Relaxed point defects in AgLuO2 (R-3m)

Each is one defect in a periodic cell, named by the atoms that it adds and removes. Nearby atoms may have rearranged, and its site needn't be the most stable one. Unless it was free, the lattice is the bulk crystal's, which may come from another functional.

Lu in place of one O atom (Ag16Lu17O31, charge +5), loosely relaxed in r2SCAN:
64
Lattice="6.7992 -3.9255 -6.2334 0 7.851 -6.2334 6.7992 3.9255 6.2334" pbc="T T T"
Lu 6.824 0.003 -9.291
Lu 10.212 5.868 -9.289
O 6.834 2.057 -8.322
O 8.436 4.837 -8.328
O 5.138 4.888 -8.331
Ag 1.037 7.259 -6.449
Ag 5.271 0.005 -6.183
Ag 10.126 2.003 -6.232
Ag 6.946 2.153 -6.231
Ag 8.414 4.714 -6.236
Ag 5.13 4.895 -6.225
Ag 9.504 7.23 -6.178
Ag 8.485 -0.977 -6.127
Ag 11.88 4.921 -6.124
O 5.176 -1.104 -4.282
O 6.842 1.955 -4.173
O 10.14 1.998 -4.187
O 5.106 4.903 -4.152
O 8.523 4.877 -4.174
O 10.316 7.822 -4.237
O 3.346 1.928 -4.107
O 1.697 4.886 -4.139
O 3.416 7.867 -4.139
O 6.8 7.914 -4.114
O 8.502 -0.962 -4.049
O 11.887 4.909 -4.043
Lu 5.098 0.994 -3.151
Lu 8.509 1.031 -3.053
Lu 3.433 3.89 -3.086
Lu 6.803 3.923 -3.078
Lu 10.16 3.898 -3.061
Lu 5.146 6.857 -3.089
Lu 8.486 6.865 -3.147
Lu 1.705 1.006 -2.995
Lu 1.868 6.773 -3.008
Lu 6.779 9.794 -2.999
Lu 6.8 -1.796 -2.903
Lu 11.744 6.781 -2.874
O 5.114 2.894 -2.066
O 6.84 5.895 -2.064
O 3.449 -0.034 -2.026
O 6.783 0.077 -1.984
O 8.503 2.945 -1.969
O 1.696 2.968 -1.957
O 3.451 5.856 -2.033
O 10.112 5.852 -1.965
O 5.077 8.825 -1.958
O 8.542 8.809 -2.022
O 10.4 0.142 -1.936
O 11.885 2.719 -1.945
Lu 11.802 1.074 -0.612
Ag 3.626 0.044 0.041
Ag 5.121 2.816 -0.018
Ag 6.914 5.931 -0.017
Ag 8.568 8.616 0.042
Ag 6.726 0.102 0.073
Ag 8.413 2.989 0.102
Ag 10.044 5.905 0.085
O 5.107 2.84 2.051
O 6.897 5.938 2.052
O 8.426 2.987 2.188
Lu 5.122 4.896 2.589
Lu 10.201 1.955 3.066
O 6.525 4.097 4.389

Lu in place of one O atom (Ag16Lu17O31, charge +2, atomic moments summing to 0.7 μB), loosely relaxed in r2SCAN:
64
Lattice="6.7992 -3.9255 -6.2334 0 7.851 -6.2334 6.7992 3.9255 6.2334" pbc="T T T"
Lu 3.431 5.873 -9.273
Lu 6.841 -0.03 -9.184
Lu 10.257 5.872 -9.218
O 6.841 2.093 -8.394
O 5.193 4.834 -8.374
O 8.446 4.825 -8.335
Ag 5.15 0.225 -6.304
Ag 3.276 2.208 -6.26
Ag 6.978 2.172 -6.257
Ag 5.177 4.814 -6.255
Ag 9.198 7.185 -6.278
Ag 10.163 1.985 -6.196
Ag 8.433 4.622 -6.24
Ag 8.571 -1.011 -6.104
Ag 0.368 7.643 -5.795
O 5.085 -1.28 -4.458
O 10.386 8 -4.508
O 3.325 1.984 -4.16
O 8.555 4.829 -4.167
O 5.134 4.882 -4.154
O 6.787 7.895 -4.204
O 6.931 1.983 -4.141
O 10.188 1.969 -4.116
O 1.704 4.821 -4.117
O 3.475 7.898 -4.14
O 8.608 -0.946 -4.025
O 11.927 4.776 -4.046
Lu 5.105 0.995 -3.316
Lu 1.824 6.803 -3.15
Lu 11.883 6.813 -3.196
Lu 8.487 6.864 -3.228
Lu 6.838 -1.926 -3.147
Lu 3.433 3.884 -3.064
Lu 6.825 3.911 -3.057
Lu 5.15 6.861 -3.106
Lu 1.704 0.969 -2.98
Lu 8.542 0.998 -2.997
Lu 10.222 3.884 -2.98
Lu 6.818 9.828 -2.986
O 10.199 5.998 -2.157
O 3.518 -0.015 -2.083
O 6.712 -0.041 -2.126
O 5.135 2.835 -2.084
O 6.893 5.923 -2.074
O 8.562 8.757 -2.063
O 3.431 5.887 -2.043
O 5.14 8.784 -1.961
O 1.75 2.936 -1.937
O 8.512 2.947 -1.937
O 10.38 0.124 -1.792
O 11.866 2.672 -1.816
Ag 3.449 0.046 0.008
Ag 6.55 0.043 -0.036
Lu 11.51 1.245 0.014
Ag 5.083 2.798 0.002
Ag 6.917 5.985 0.017
Ag 8.49 8.762 0.033
Ag 8.525 2.959 0.118
Ag 5.184 8.724 0.108
O 5.102 2.866 2.089
O 6.864 5.931 2.104
O 8.518 2.937 2.171
Lu 5.166 4.868 2.947
O 6.744 3.952 4.26

Lu in place of one O atom (Ag16Lu17O31, charge +4, atomic moments summing to 0.6 μB), relaxed in r2SCAN:
64
Lattice="6.7992 -3.9255 -6.2334 0 7.851 -6.2334 6.7992 3.9255 6.2334" pbc="T T T"
Lu 6.832 -0.008 -9.291
Lu 10.225 5.868 -9.294
O 6.824 2.036 -8.311
O 5.154 4.877 -8.345
O 8.453 4.855 -8.312
Ag 5.225 -0.092 -6.186
Ag 10.11 2.015 -6.241
Ag 6.908 2.11 -6.226
Ag 8.434 4.74 -6.227
Ag 1.731 4.836 -6.195
Ag 5.146 4.883 -6.244
Ag 9.49 7.306 -6.188
Ag 3.49 7.858 -6.192
Ag 8.481 -1.024 -6.134
Ag 11.915 4.929 -6.13
Ag 0.715 7.465 -5.898
O 5.148 -1.034 -4.23
O 6.847 1.945 -4.164
O 10.141 1.999 -4.191
O 5.113 4.901 -4.168
O 8.542 4.874 -4.165
O 10.275 7.836 -4.235
O 8.528 -0.959 -4.059
O 3.355 1.928 -4.116
O 1.7 4.884 -4.128
O 11.897 4.873 -4.054
O 3.423 7.863 -4.127
O 6.804 7.912 -4.119
Lu 5.095 0.983 -3.131
Lu 8.517 1.015 -3.05
Lu 3.433 3.894 -3.1
Lu 6.809 3.921 -3.094
Lu 5.144 6.859 -3.098
Lu 8.496 6.874 -3.14
Lu 6.807 -1.838 -2.98
Lu 1.704 0.984 -2.977
Lu 10.18 3.894 -3.047
Lu 1.83 6.798 -3.022
Lu 11.795 6.802 -2.977
Lu 6.798 9.81 -2.974
O 5.12 2.909 -2.073
O 6.845 5.892 -2.075
O 3.44 -0.032 -2.021
O 6.797 0.032 -1.997
O 10.412 0.117 -1.957
O 11.907 2.701 -1.955
O 8.507 2.94 -1.976
O 1.704 2.958 -1.965
O 3.438 5.865 -2.045
O 10.169 5.875 -1.996
O 5.087 8.824 -1.963
O 8.546 8.812 -2.026
Lu 11.885 0.991 -0.658
Ag 5.128 2.8 -0.029
Ag 6.946 5.943 -0.03
Ag 6.718 0.078 0.063
Ag 8.429 2.98 0.095
Ag 10.095 5.922 0.065
O 5.118 2.822 2.033
O 6.916 5.938 2.033
O 8.444 2.977 2.174
Lu 5.141 4.885 2.54
Lu 10.207 1.959 3.087
O 6.554 4.069 4.286

Lu in place of one Ag atom (Ag15Lu17O32, charge +2), loosely relaxed in r2SCAN:
64
Lattice="6.7992 -3.9255 -6.2334 0 7.851 -6.2334 6.7992 3.9255 6.2334" pbc="T T T"
O 6.833 3.996 -10.609
Lu 6.781 5.89 -9.172
O 6.768 1.983 -8.352
O 5.076 4.838 -8.319
O 8.506 4.867 -8.297
Ag 3.452 2.016 -6.269
Ag 6.773 1.99 -6.274
Ag 5.088 -0.969 -6.19
Ag 8.717 -0.532 -6.241
Ag 1.752 4.815 -6.201
Ag 5.054 4.811 -6.243
Ag 8.529 4.874 -6.22
O 8.418 -1.066 -4.232
O 5.124 -1.018 -4.152
O 6.777 1.944 -4.204
O 10.214 1.945 -4.162
O 3.414 1.965 -4.199
O 11.885 4.842 -4.179
O 5.068 4.871 -4.177
O 8.5 4.884 -4.154
O 3.354 7.835 -4.248
O 10.162 7.851 -4.212
O 1.694 4.865 -4.14
O 6.79 7.888 -4.137
Lu 8.478 0.97 -3.152
Lu 5.093 6.849 -3.157
Lu 11.882 6.85 -3.241
Lu 5.1 0.981 -3.115
Lu 11.876 0.96 -3.098
Lu 3.401 3.904 -3.085
Lu 6.788 3.908 -3.122
Lu 10.181 3.911 -3.082
Lu 13.581 3.906 -3.115
Lu 1.697 6.84 -3.115
Lu 8.486 6.854 -3.114
Lu 3.391 9.789 -3.137
Lu 10.176 9.78 -3.124
Lu 6.789 9.792 -2.999
O 3.352 0 -2.084
O 10.157 -0.035 -2.095
O 8.479 2.897 -2.067
O 3.383 5.89 -2.063
O 6.771 5.875 -2.081
O 10.234 5.9 -2.099
O 5.044 8.791 -2.066
O 6.794 0.014 -2.033
O 1.666 2.838 -2.016
O 5.095 2.919 -2.036
O 11.909 2.907 -1.994
O 8.515 8.807 -2.025
Ag 3.427 -0.03 -0.049
Ag 10.084 -0.009 -0.034
Ag 6.825 0.06 0.035
Lu 0.542 0.888 0.009
Ag 5.144 2.947 0.036
Ag 8.432 2.859 0
Ag 3.434 5.93 0.004
Ag 6.743 5.882 -0.015
Ag 5.022 8.701 -0.006
O 5.134 2.935 2.115
O 8.444 2.894 2.075
O 6.754 5.866 2.061
Lu 8.506 4.892 2.935
O 6.852 3.989 4.388

Ag in place of one Lu atom (Ag33Lu31O64, charge -1, atomic moments summing to 1 μB), relaxed in r2SCAN:
128
Lattice="-13.5983 0 0 -6.7992 -11.7765 0 -6.7992 -3.9255 12.4667" pbc="T T T"
Ag -13.596 -11.766 0.006
Ag -11.927 -8.795 -0.001
Ag -16.986 -5.893 0.005
Ag -13.578 -5.915 0.007
Ag -10.193 -5.885 0.006
Ag -6.793 -5.887 0.002
Ag -8.495 -2.94 0.002
Ag -5.098 -2.944 -0.001
Ag -15.387 -8.886 0.077
O -20.409 -11.781 2.047
O -16.987 -11.777 2.058
O -13.596 -11.77 2.073
O -10.2 -11.775 2.06
O -18.694 -8.823 2.059
O -15.28 -8.821 2.12
O -11.903 -8.832 2.071
O -8.51 -8.827 2.053
O -16.991 -5.89 2.073
O -13.602 -5.894 2.076
O -10.198 -5.887 2.071
O -6.801 -5.887 2.067
O -11.899 -2.957 2.052
O -15.298 -2.946 2.061
O -8.498 -2.946 2.067
O -5.099 -2.943 2.065
Lu -11.898 -12.755 3.116
Lu -16.998 -9.814 3.117
Lu -13.592 -9.815 3.141
Lu -10.199 -9.814 3.116
Lu -6.805 -9.812 3.09
Lu -15.297 -6.864 3.145
Lu -11.897 -6.869 3.118
Lu -8.499 -6.872 3.117
Lu -5.099 -6.87 3.116
Lu -16.996 -3.926 3.115
Lu -13.598 -3.925 3.116
Lu -10.201 -3.925 3.118
Lu -6.799 -3.925 3.116
Lu -11.9 -0.987 3.087
Lu -8.499 -0.981 3.117
Lu -1.701 -0.982 3.115
O -18.716 -10.807 4.113
O -15.301 -10.804 4.174
O -11.888 -10.8 4.18
O -8.494 -10.795 4.162
O -17.008 -7.85 4.175
O -10.197 -7.853 4.172
O -6.801 -7.857 4.159
O -13.587 -7.846 4.185
O -15.298 -4.894 4.18
O -11.898 -4.905 4.172
O -8.499 -4.907 4.168
O -5.1 -4.905 4.166
O -13.595 -1.957 4.157
O -10.206 -1.961 4.159
O -6.798 -1.964 4.166
O -3.4 -1.963 4.161
Ag -20.417 -13.712 6.226
Ag -17.01 -13.735 6.227
Ag -22.068 -10.833 6.234
Ag -15.301 -10.795 6.241
Ag -11.884 -10.801 6.247
Ag -18.61 -10.742 6.156
Ag -16.998 -7.853 6.242
Ag -10.188 -7.857 6.24
Ag -6.802 -7.861 6.226
Ag -13.586 -7.845 6.246
Ag -15.295 -4.892 6.248
Ag -11.899 -4.895 6.24
Ag -8.501 -4.907 6.234
Ag -5.103 -4.91 6.23
Ag -6.805 -1.964 6.231
Ag -3.405 -1.965 6.226
O -18.449 -10.649 8.152
O -20.42 -13.774 8.271
O -23.813 -13.748 8.278
O -17.003 -13.741 8.289
O -13.609 -13.743 8.289
O -22.115 -10.81 8.284
O -15.269 -10.785 8.299
O -11.896 -10.795 8.305
O -20.402 -7.852 8.287
O -10.187 -7.855 8.299
O -16.974 -7.831 8.3
O -13.586 -7.845 8.3
O -18.707 -4.912 8.288
O -15.297 -4.908 8.306
O -11.897 -4.895 8.3
O -8.503 -4.907 8.294
Lu -18.725 -14.675 9.349
Lu -15.309 -14.715 9.349
Lu -17.028 -11.753 9.318
Lu -13.598 -11.777 9.35
Lu -18.694 -8.867 9.321
Lu -20.399 -5.898 9.348
Lu -16.998 -5.888 9.35
Lu -10.199 -5.888 9.35
Lu -5.102 -2.946 9.348
Lu -22.102 -14.686 9.378
Lu -23.767 -11.8 9.381
Ag -20.397 -11.776 9.35
Lu -22.069 -8.877 9.35
Lu -15.295 -8.83 9.351
Lu -11.888 -8.837 9.35
Lu -13.597 -5.878 9.351
O -15.301 -12.757 10.394
O -11.927 -12.768 10.4
O -18.68 -12.743 10.415
O -20.375 -9.779 10.428
O -16.981 -9.805 10.42
O -13.588 -9.81 10.411
O -10.193 -9.812 10.41
O -18.699 -6.868 10.393
O -15.289 -6.864 10.412
O -11.894 -6.869 10.406
O -8.501 -6.881 10.399
O -17.022 -3.946 10.4
O -13.594 -3.924 10.412
O -10.21 -3.921 10.4
O -6.812 -3.932 10.398
O -22.347 -12.904 10.547
Ag -17.009 -15.696 12.46
Ag -15.313 -12.751 12.452
Ag -11.895 -12.758 12.459
Ag -22.096 -6.882 12.46
Ag -18.701 -6.885 12.451
Ag -16.997 -3.923 12.458
Ag -6.812 -3.932 12.453
